Relaxed surfaces of WOS (R3m)

Miller indices refer to the conventional cell with roughly a = 3.0 Å, c = 16.6 Å. A slab's termination, or an adsorbate's site, needn't be the most stable one. Unless it was free, the lattice is the bulk crystal's, which may come from another functional.

A (0001) slab (3 O, 3 S and 3 W atoms), relaxed in r2SCAN+D4 with the first 3 atoms held:
9
Lattice="2.983 0 0 -1.4915 2.5833 0 0 0 28.7741" pbc="T T F"
O 0 1.722 12.991
W 1.491 0.861 14.159
S 0 1.722 15.783
O 0 0 7.34
W 0 1.722 8.493
S 0 0 10.118
O 1.491 0.861 18.677
W 0 0 19.836
S 1.491 0.861 21.459

A (11-20) slab (10 O, 10 S and 10 W atoms), relaxed in r2SCAN+D4:
30
Lattice="5.1666 0 0 1.7222 5.6209 0 0 0 28.1633" pbc="T T F"
S 3.446 0.934 6.833
W 6.722 5.125 7.685
O 5.315 3.958 7.928
S 0.891 1.425 8.593
W 4.268 5.433 8.87
O 2.581 4.322 9.245
S 3.43 1.693 10.1
W 5.194 0.136 10.42
O 5.161 4.605 10.564
S 0.866 1.936 11.726
W 2.598 0.316 11.856
O 2.595 4.771 11.985
S 3.444 2.03 13.28
W 5.18 0.413 13.351
O 5.184 4.852 13.373
W 2.597 0.413 14.812
O 2.601 4.852 14.791
S 0.86 2.03 14.883
O 5.179 4.771 16.178
W 5.182 0.316 16.307
S 3.45 1.936 16.437
O 2.577 4.605 17.599
W 2.611 0.136 17.744
S 0.847 1.693 18.063
O 5.164 4.322 18.919
W 1.685 5.433 19.293
S 3.474 1.425 19.571
O 2.732 3.958 20.235
W 4.138 5.125 20.478
S 0.862 0.934 21.33

A (1 0 -1 10) slab (10 O, 10 S and 10 W atoms), relaxed in r2SCAN+D4 with the first 12 atoms held:
30
Lattice="2.983 0 0 0 10.2832 0 0 0 29.7868" pbc="T T F"
O 0 6.771 12.532
S 0 2.341 13.018
W 0 0.011 13.437
O 1.491 8.935 13.944
S 1.491 4.504 14.43
W 1.491 2.174 14.849
O 0 0.815 15.356
S 0 6.667 15.842
W 0 4.338 16.261
O 1.491 2.978 16.769
S 1.491 8.831 17.254
W 1.491 6.501 17.673
S 0 3.284 7.629
S 1.491 5.882 8.784
W 1.491 3.577 9.445
O 0 2.589 10.238
S 0 8.246 10.167
W 0 5.929 10.64
O 1.491 4.648 11.244
S 1.491 0.169 11.603
W 1.491 8.122 12.014
O 0 5.143 18.173
S 0 0.717 19.072
W 0 8.595 19.103
O 1.491 7.231 19.566
W 1.491 0.166 20.862
O 0 9.052 21.073
S 1.491 2.597 21.311
W 0 1.64 22.825
O 1.491 0.224 22.896

A (0 1 -1 11) slab (10 O, 10 S and 10 W atoms), relaxed in r2SCAN+D4 with the first 12 atoms held:
30
Lattice="2.983 0 0 1.4915 11.0144 0 0 0 29.0063" pbc="T T F"
S 1.491 10.279 12.408
O 1.491 4.411 12.643
W 1.491 6.488 12.769
S 2.983 8.057 13.726
O 2.983 2.189 13.962
W 2.983 4.266 14.087
S 1.491 5.836 15.045
O 2.983 10.982 15.28
W 1.491 2.045 15.406
S 2.983 3.614 16.363
O 1.491 8.76 16.598
W 1.491 10.837 16.724
O 2.983 1.176 7.043
W 1.491 1.625 8.186
S 2.983 3.45 8.508
O 2.983 10.643 8.656
O 1.491 8.741 10.064
W 1.491 10.777 10.06
S 1.491 1.531 10.63
O 2.983 6.616 11.346
W 2.983 8.677 11.477
S 1.491 1.394 17.68
O 2.983 6.604 17.811
W 2.983 8.615 18.052
O 1.491 4.411 18.635
S 1.491 10.171 19.022
W 1.491 6.322 19.221
W 2.983 3.965 19.984
S 2.983 7.802 20.333
S 1.491 5.071 21.373
